Relaxed structures: amorphous Hf61Si24Zr15 oxynitride with 23% N

A learned potential made each cell by melting and quenching, and DFT then relaxed it at 0 K.

A cell of the glass, with its volume free (Hf21N14O47Si8Zr5), relaxed in r2SCAN+rVV10:
95
Lattice="10.6564 0 0 0 10.6564 0 0 0 10.6564" pbc="T T T"
N 1.209 1.529 0.472
O 3.83 1.552 0.578
Zr 8.303 2.898 0.553
Hf 8.619 9.518 0.632
O 5.946 6.581 0.891
O 9.362 0.936 1.004
Hf 7.928 6.365 1.012
O 1.167 4.431 1.09
N 4.271 4.03 1.342
Hf 4.037 6.075 1.322
O 3.98 8.295 1.459
Hf 2.484 2.934 1.636
Hf 3.686 10.427 1.67
O 7.423 4.322 1.967
N 7.656 8.286 2.035
Hf 0.564 0.405 2.129
O 10.035 9.388 2.091
O 1.959 6.659 2.317
O 1.897 9.37 2.329
O 9.512 6.412 2.465
O 9.916 3.728 2.65
Hf 5.709 8.204 2.619
N 5.437 10.294 2.634
N 2.506 1.17 2.821
O 7.996 2.141 3.025
Hf 0.564 5.227 3.046
Si 8.418 3.769 3.224
Si 1.85 8.018 3.248
N 4.935 6.217 3.294
O 2.118 3.754 3.537
Hf 9.101 8.258 3.49
O 10.367 1.069 3.763
Hf 5.793 4.401 3.757
Si 8.796 1.087 4.07
O 0.439 7.979 4.085
O 8.117 10.279 4.118
Hf 3.005 2.099 4.54
N 7.835 4.61 4.497
O 2.848 7.754 4.496
N 5.081 2.461 4.598
Zr 5.773 10.596 4.626
N 5.875 8.486 4.744
O 0.203 5.595 4.996
O 3.741 10.634 5.036
O 8.462 7.453 5.248
Zr 4.551 6.828 5.282
O 8.522 1.87 5.458
N 5.353 4.919 5.702
Hf 8.97 5.608 5.968
O 1.942 1.233 6.069
O 1.485 9.314 6.078
Si 5.071 3.301 6.157
Hf 1.246 7.331 6.186
Si 2.619 10.408 6.223
O 0.106 2.969 6.519
O 3.433 3.273 6.482
Zr 7.105 8.322 6.621
Si 9.261 2.509 6.736
O 2.915 6.353 6.704
O 6.557 10.393 6.671
O 8.516 3.9 7.18
O 5.346 7.405 7.203
O 5.982 2.592 7.323
O 10.342 6.578 7.263
O 7.732 6.318 7.53
O 3.535 10.243 7.535
Hf 1.82 2.802 7.565
O 8.733 8.999 7.598
O 8.976 1.416 7.895
Hf 6.902 0.903 8.321
O 1.348 8.084 8.312
Hf 4.043 6.355 8.408
O 1.281 1.099 8.631
O 1.368 4.417 8.617
Hf 7.234 4.641 8.625
Hf 9.844 7.896 8.751
Si 4.063 9.807 8.994
O 3.252 2.358 9.106
N 5.232 4.871 9.081
O 3.998 8.211 9.211
O 5.449 10.559 9.27
Zr 10.15 0.899 9.631
O 8.077 0.061 9.756
N 6.836 2.64 9.886
Si 2.423 1.157 9.994
O 9.903 2.905 9.953
Hf 0.157 4.812 10.079
O 10.5 9.488 10.091
Hf 4.861 3.174 10.185
N 8.549 4.969 10.214
O 2.943 6.316 10.219
O 8.411 7.784 10.225
Hf 1.943 8.115 10.153
N 2.87 10.156 10.172
O 0.273 6.811 10.304

A cell of the glass, with its volume free (Hf21N14O47Si8Zr5), relaxed in r2SCAN+rVV10:
95
Lattice="10.698 0 0 0 10.698 0 0 0 10.698" pbc="T T T"
Si 4.336 2.367 0.023
Zr 1.145 3.283 0.206
O 4.392 3.99 0.303
Zr 6.483 10.672 0.321
N 9.731 3.566 0.37
O 8.547 1.068 0.632
O 2.858 1.921 0.647
Hf 3.538 5.966 0.705
N 5.824 1.956 0.798
Hf 1.374 8.315 1.05
Hf 9.333 5.456 1.094
O 0.277 6.63 1.315
O 8.072 7.222 1.323
N 5.442 6.06 1.506
O 0.26 10.175 1.471
O 2.914 9.764 1.627
Hf 6.054 4.124 1.703
O 6.442 9.345 1.73
Hf 1.949 0.764 2.125
O 0.627 2.261 2.082
Hf 9.326 2.371 2.077
O 2.393 4.437 2.155
N 2.809 7.028 2.328
Hf 6.382 7.449 2.598
N 7.805 3.605 2.804
N 10.007 4.997 3.013
O 3.235 1.907 3.246
O 0.971 8.256 3.185
Si 3.165 3.55 3.272
Hf 1.081 6.104 3.294
O 4.821 3.673 3.379
Hf 3.188 8.73 3.363
O 9.438 0.762 3.541
Si 8.48 4.885 3.784
N 7.384 6.204 3.869
O 5.055 8.174 3.944
O 1.688 10.529 3.925
Hf 10.438 9.591 4.056
O 6.952 0.801 4.285
Hf 5.181 1.75 4.429
O 9.329 8.051 4.448
O 2.392 3.939 4.637
O 4.239 10.565 4.575
Si 8.441 0.973 4.868
O 1.097 6.612 5.255
O 8.824 4.882 5.421
O 2.994 8.349 5.385
Hf 8.173 6.96 5.689
O 9.01 10.361 5.704
O 8.876 2.209 5.773
Hf 4.979 9.077 5.847
Hf 2.5 0.275 5.876
O 6.266 2.696 5.938
O 6.877 8.391 6.026
N 3.907 1.945 6.052
Si 2.638 3.094 6.081
N 0.647 9.326 6.067
Si 1.641 7.848 6.178
N 1.339 2.002 6.359
Zr 7.783 3.701 6.774
Si 9.887 9.656 6.91
O 6.05 10.562 6.917
O 3.091 4.318 7.016
O 7.201 5.713 7.297
N 3.39 10.038 7.393
N 9.082 8.269 7.484
O 5.15 7.972 7.614
Hf 5.397 1.685 7.67
N 1.956 7.434 7.81
Zr 0.15 2.084 7.983
O 0.178 5.478 8.037
O 10.044 0.053 8.137
Zr 6.871 9.129 8.136
O 9.061 3.033 8.302
Hf 2.178 5.303 8.415
N 6.413 3.409 8.48
Hf 10.564 7.302 8.555
Hf 3.656 8.578 8.748
O 1.439 3.311 8.873
Hf 6.096 5.406 8.995
O 7.12 0.858 9.075
O 4.186 1.879 9.2
O 4.158 5.926 9.181
O 6.814 7.308 9.532
O 5.381 9.609 9.641
Hf 7.817 2.707 9.862
O 0.425 1.371 10.009
O 9.268 6.679 9.979
O 0.356 8.774 9.976
O 8.224 9.28 10.162
O 1.852 5.153 10.435
Hf 10.026 10.493 10.362
Si 8.061 7.666 10.475
O 2.883 7.774 10.508
O 7.273 4.62 10.682

A cell of the glass, with its volume free (Hf21N14O49Si9Zr5), relaxed in r2SCAN+rVV10:
98
Lattice="10.6972 0 0 0 10.6972 0 0 0 10.6972" pbc="T T T"
O 8.52 4.667 0.034
N 3.196 2.785 0.05
O 2.994 5.513 0.202
O 7.483 10.008 0.221
N 9.279 2.096 0.341
Si 0.233 2.425 0.392
O 3.239 9.592 0.434
N 0.851 0.769 0.553
O 7.169 7.016 0.577
Hf 3.802 7.325 0.867
Hf 9.15 0.104 0.957
Hf 2.961 0.922 1.026
Si 8.16 5.873 1.077
Hf 7.567 3.033 1.186
Hf 6.078 0.363 1.395
O 5.631 2.602 1.468
O 1.873 7.462 1.545
N 0.532 3.561 1.588
Zr 4.118 4.117 1.596
Hf 0.776 5.746 1.572
O 9.478 6.532 1.787
O 4.932 5.983 1.94
N 7.785 1.159 2.208
O 7.419 4.86 2.209
O 4.386 0.406 2.448
O 9.354 9.591 2.574
O 2.793 2.231 2.691
O 2.408 4.739 2.69
O 3.973 8.413 2.716
O 6.425 9.548 2.769
Si 1.581 3.333 2.89
Hf 1.895 8.285 3.402
N 1.739 10.354 3.405
O 0.559 6.438 3.579
Si 5.258 8.787 3.637
Hf 9.389 7.784 3.672
Zr 6.196 5.597 3.843
O 4.808 4.137 3.886
Hf 8.014 10.665 3.985
Hf 3.325 0.607 4.163
O 0.88 2.944 4.254
O 5.736 7.446 4.335
O 8.216 6.23 4.369
O 9.635 1.015 4.524
N 0.26 8.431 4.808
O 8.114 8.916 4.781
O 4.884 9.927 4.784
O 2.809 7.696 5.134
Hf 0.449 10.377 5.199
O 8.062 3.336 5.411
O 3.458 2.17 5.486
Hf 10.113 2.794 5.529
O 2.455 5.049 5.508
O 6.901 0.914 5.669
O 10.256 4.786 5.788
Zr 4.051 4.163 5.915
O 6.174 5.169 5.925
Hf 0.988 6.393 5.868
N 2.448 10.355 6.043
Hf 8.495 5.674 6.272
Si 2.776 8.726 6.429
Si 7.358 2.312 6.483
O 9.776 10.041 6.75
N 0.511 1.578 6.824
Hf 5.662 10.256 6.767
O 9.831 6.928 6.973
Hf 2.543 1.501 7.205
O 6.073 2.934 7.293
O 1.593 7.996 7.293
N 4.264 8.687 7.274
N 8.687 1.908 7.498
Si 9.9 0.697 7.565
O 4.262 5.865 7.681
O 4.515 0.753 7.828
O 1.262 5.571 7.886
N 3.308 3.287 8.002
O 8.182 4.628 8.023
Hf 6.157 4.983 8.129
N 6.616 6.983 8.055
Si 4.913 7.317 8.105
O 6.391 9.766 8.486
Zr 0.189 7.29 8.804
O 2.247 0.273 8.964
O 10.177 0.301 9.141
Hf 8.88 3.145 9.23
Hf 2.077 4.457 9.327
Zr 4.098 9.796 9.336
Hf 4.797 2.531 9.403
O 9.114 7.945 9.43
O 0.402 3.151 9.57
Hf 7.253 8.22 9.641
N 4.699 7.836 9.752
Si 0.912 10.498 9.808
O 7.064 2.502 9.915
O 5.362 4.406 9.857
O 0.896 8.911 9.878
O 0.489 5.902 10.278
O 4.858 0.686 10.453

A cell of the glass, with its volume free (Hf22N16O50Si9Zr6), relaxed in r2SCAN+rVV10:
103
Lattice="10.9092 0 0 0 10.9092 0 0 0 10.9092" pbc="T T T"
Hf 2.838 6.528 0.113
Si 6.275 2.882 0.662
O 2.343 1.669 0.842
Zr 3.568 3.452 0.831
Si 0.899 9.424 1.04
O 2.054 4.94 1.137
O 7.188 1.704 1.281
Hf 6.258 5.809 1.289
Hf 4.154 9.109 1.283
O 9.151 0.233 1.412
Hf 6.968 10.595 1.364
O 0.174 2.925 1.588
O 2.36 10.052 1.629
Hf 9.191 2.324 1.718
O 8.362 4.152 1.824
N 5.556 3.83 1.921
O 5.414 7.54 1.888
O 2.898 7.518 2.021
N 10.838 8.935 2.319
N 5.339 10.097 2.605
Hf 2.366 0.933 2.784
O 10.205 5.789 2.766
N 7.541 6.48 2.793
Zr 1.13 4.269 2.878
O 7.903 9.504 2.879
N 2.945 2.987 2.99
Si 8.667 5.268 2.983
O 0.605 0.619 3.325
Hf 9.784 10.422 3.288
Hf 6.586 8.156 3.533
O 8.999 1.576 3.588
Zr 4.75 3.415 3.899
Hf 10.861 7.486 3.876
O 4.147 5.412 3.988
Hf 3.063 7.13 3.957
O 5.459 1.53 4.12
N 1.406 5.948 4.136
Si 5.165 10.857 4.086
O 3.515 10.732 4.326
O 8.554 4.45 4.418
O 0.201 3.56 4.624
O 1.816 8.552 4.814
O 9.913 9.161 4.875
O 6.124 9.902 4.976
O 4.732 7.59 5.168
Hf 9.187 2.615 5.3
O 7.318 7.51 5.322
O 6.296 4.793 5.574
N 9.999 6.595 5.656
O 3.823 3.6 5.937
Hf 0.506 5.077 5.895
O 10.225 1.156 6.125
Hf 4.551 5.546 6.065
Hf 2.633 9.96 6.068
N 2.092 1.067 6.245
O 7.593 1.892 6.333
Zr 8.04 5.615 6.26
O 2.524 6.309 6.493
Hf 6.198 8.661 6.601
O 9.626 4.043 6.824
Zr 9.679 8.431 6.773
O 4.447 9.727 6.918
Si 0.597 0.806 6.997
O 7.744 10.094 6.999
O 0.652 10.042 7.138
Hf 2.943 2.477 7.445
O 1.477 4.017 7.438
Si 7.538 0.742 7.473
O 8.075 7.385 7.57
O 5.285 6.272 7.771
O 0.433 7.458 7.753
Si 2.021 7.046 7.854
O 2.6 8.593 8.108
O 7.657 4.78 8.172
O 4.898 3.232 8.361
O 6.212 0.853 8.468
O 8.71 1.176 8.542
O 0.632 1.45 8.495
N 3.623 0.836 8.699
O 6.077 8.748 8.663
Zr 9.013 3.382 8.926
N 9.644 9.107 8.941
Si 1.334 4.481 9.045
Hf 4.382 9.764 9.06
Si 4.976 1.739 9.158
Hf 5.835 4.965 9.183
N 2.073 5.995 9.165
Hf 0.707 9.205 9.151
Hf 7.77 8.075 9.507
N 10.74 4.055 9.626
O 2.342 3.305 9.699
Hf 9.268 10.836 10.187
O 7.154 3.673 10.401
O 7.051 6.413 10.416
O 3.791 8.255 10.368
Hf 0.787 2.032 10.51
O 9.575 2.007 10.605
N 7.732 9.646 10.719
N 0.438 10.623 10.717
N 4.982 2.205 10.776
N 4.533 5.344 10.823
O 1.2 8.165 10.878
O 5.188 10.306 10.897

A cell of the glass, with its volume free (Hf22N14O49Si8Zr5), relaxed in r2SCAN+rVV10:
98
Lattice="10.584 0 0 0 10.584 0 0 0 10.584" pbc="T T T"
O 5.925 0.095 0.192
N 9.239 3.608 0.193
Hf 2.169 9.421 0.211
N 8.802 0.914 0.334
Hf 7.422 4.766 0.263
O 5.338 5.178 0.269
N 1.464 7.479 0.309
Si 4.509 0.91 0.403
O 4.352 7.991 0.357
Hf 0.671 3.938 0.978
Hf 9.372 9.554 1.029
O 4.365 2.312 1.186
O 3.646 10.387 1.161
Si 9.028 2.304 1.295
O 2.661 4.293 1.383
Hf 3.843 6.071 1.456
O 0.891 10.076 1.604
Si 0.888 6.982 1.87
Zr 5.546 8.996 1.856
O 10.556 2.271 2.042
N 7.678 8.804 1.996
O 7.57 5.612 2.156
O 10.228 7.988 2.241
N 0.218 5.497 2.342
O 7.876 2.757 2.364
O 5.298 7.061 2.505
O 2.369 7.162 2.633
O 4.581 4.79 2.908
O 9.312 0.016 3.026
O 5.99 0.1 2.998
Hf 3.549 3.091 3.026
Zr 8.513 7.109 3.019
O 4.034 9.199 3.348
Hf 0.666 0.326 3.446
O 2.624 1.112 3.891
Si 7.938 2.989 3.962
O 4.996 2.29 4.142
Hf 5.766 5.84 4.149
Hf 7.616 10.108 4.054
Hf 0.519 4.904 4.338
Hf 4.547 0.259 4.444
N 2.048 3.626 4.353
O 7.08 7.911 4.382
O 1.119 9.28 4.415
O 7.043 4.248 4.547
Hf 2.735 8.172 4.494
O 9.36 3.625 4.567
N 7.553 1.621 4.841
O 9.436 6.485 4.882
O 4.432 7.024 5.099
O 0.239 1.378 5.217
N 1.756 6.448 5.266
O 4.712 4.517 5.489
O 6.056 9.956 5.557
Hf 2.048 2.097 5.814
O 8.852 10.092 5.766
O 3.69 9.359 6.006
O 4.022 1.457 6.213
Zr 5.731 2.848 6.212
Hf 8.385 5.071 6.182
O 6.794 6.242 6.182
Hf 9.06 1.649 6.271
Hf 5.809 8.074 6.332
O 10.482 4.855 6.428
Hf 3.278 5.535 6.464
Hf 0.272 7.026 6.604
O 7.771 3.302 6.956
O 2.345 3.715 7.097
O 1.999 0.53 7.317
Si 9.084 9.633 7.318
N 0.093 8.967 7.373
O 4.536 6.676 7.522
O 10.395 2.543 7.632
O 7.941 8.463 7.639
O 5.958 1.118 7.709
Hf 4.17 10.549 7.694
O 4.861 3.759 7.911
N 1.661 6.321 7.941
O 9.236 6.317 7.89
N 8.828 0.542 8.117
Zr 0.769 4.208 8.219
Si 1.293 9.888 8.15
O 5.395 8.901 8.255
O 2.718 9.197 8.734
Si 8.382 7.369 8.877
Hf 5.157 7.043 9.342
Zr 7.075 1.141 9.391
O 3.993 1.311 9.478
Hf 10.278 1.507 9.455
Si 1.79 6.42 9.619
N 7.15 6.45 9.557
N 0.712 10.406 9.664
O 1.24 2.835 9.814
Hf 4.617 3.506 9.807
O 3.333 5.852 9.868
N 6.551 2.984 10.032
O 0.663 5.284 10.007
O 9.111 8.315 9.98

A cell of the glass, with its volume free (Hf21N14O47Si8Zr5), relaxed in r2SCAN+rVV10:
95
Lattice="10.6232 0 0 0 10.6232 0 0 0 10.6232" pbc="T T T"
O 5.742 3.091 0.04
Hf 7.986 9.659 0.024
O 3.154 2.761 0.12
O 8.319 4.49 0.227
O 10.427 5.819 0.178
O 6.399 6.513 0.631
O 3.311 9.242 0.66
Si 1.001 6.763 0.795
Hf 8.547 6.44 0.901
Hf 0.052 1.488 0.957
O 0.098 8.094 1.088
Hf 7.32 2.902 1.155
Si 2.53 2.72 1.719
O 1.175 3.671 1.741
N 9.761 10.411 1.737
O 1.751 1.339 1.971
O 9.185 2.453 2.003
O 7.839 8.222 2.046
Si 3.375 9.681 2.21
N 1.687 6.412 2.28
Si 0.254 9.196 2.282
O 4.118 0.473 2.449
O 6.777 1.23 2.514
Zr 5.862 7.275 2.461
O 3.684 3.192 2.677
O 6.531 3.978 2.808
N 9.363 5.665 2.797
N 1.849 9.328 2.905
N 4.473 8.642 3.111
Hf 0.649 4.95 3.237
O 4.554 5.921 3.166
Zr 8.613 0.915 3.319
Hf 2.958 7.127 3.726
O 10.284 8.683 3.753
Hf 5.477 0.319 3.861
Hf 7.975 4.812 3.952
Hf 4.677 4.065 4.125
Hf 8.369 8.293 4.115
N 6.983 6.745 4.175
O 2.53 5.156 4.417
O 10.416 0.808 4.493
N 7.455 10.108 4.519
N 8.535 2.704 4.676
O 5.116 1.982 4.839
O 0.563 3.295 4.774
Zr 1.209 9.83 5.01
O 2.649 0.519 5.344
Si 10.07 2.197 5.305
O 0.409 5.931 5.44
O 2.572 8.245 5.438
N 6.074 4.436 5.814
O 3.68 3.639 5.954
N 8.467 5.204 5.999
O 4.724 6.657 6.087
O 5.103 10.285 6.082
Hf 1.742 4.309 6.156
O 8.364 8.129 6.192
Hf 6.893 6.572 6.303
Hf 3.768 1.54 6.54
Hf 7.568 3.234 6.484
O 0.132 9.338 6.55
Si 9.947 5.607 6.604
Hf 4.18 8.481 6.7
Zr 7.171 10.013 6.717
O 9.752 1.809 6.839
O 1.909 2.453 7.104
O 7.048 1.381 7.252
O 0.018 4.3 7.328
Hf 4.656 4.928 7.364
O 6.207 8.337 7.475
O 2.631 5.61 7.578
O 9.797 6.454 7.99
Hf 9.816 8.502 8.087
O 6.297 5.888 8.178
O 3.156 0.491 8.253
O 4.295 2.996 8.391
O 8.26 3.522 8.383
N 8.472 10.048 8.529
N 3.853 8.108 8.612
Hf 8.753 1.504 8.657
Hf 1.854 2.156 9.069
O 0.759 8.803 9.137
Si 2.559 5.569 9.254
O 1.524 4.311 9.439
Hf 9.933 4.382 9.354
Hf 5.601 7.389 9.449
Zr 2.532 9.531 9.498
N 4.181 5.235 9.643
N 10.404 2.414 9.665
Si 4.431 3.572 9.951
O 8.628 7.832 10.007
O 1.391 0.563 10.19
O 2.055 6.801 10.182
O 6.168 9.108 10.379
O 7.942 1.203 10.539
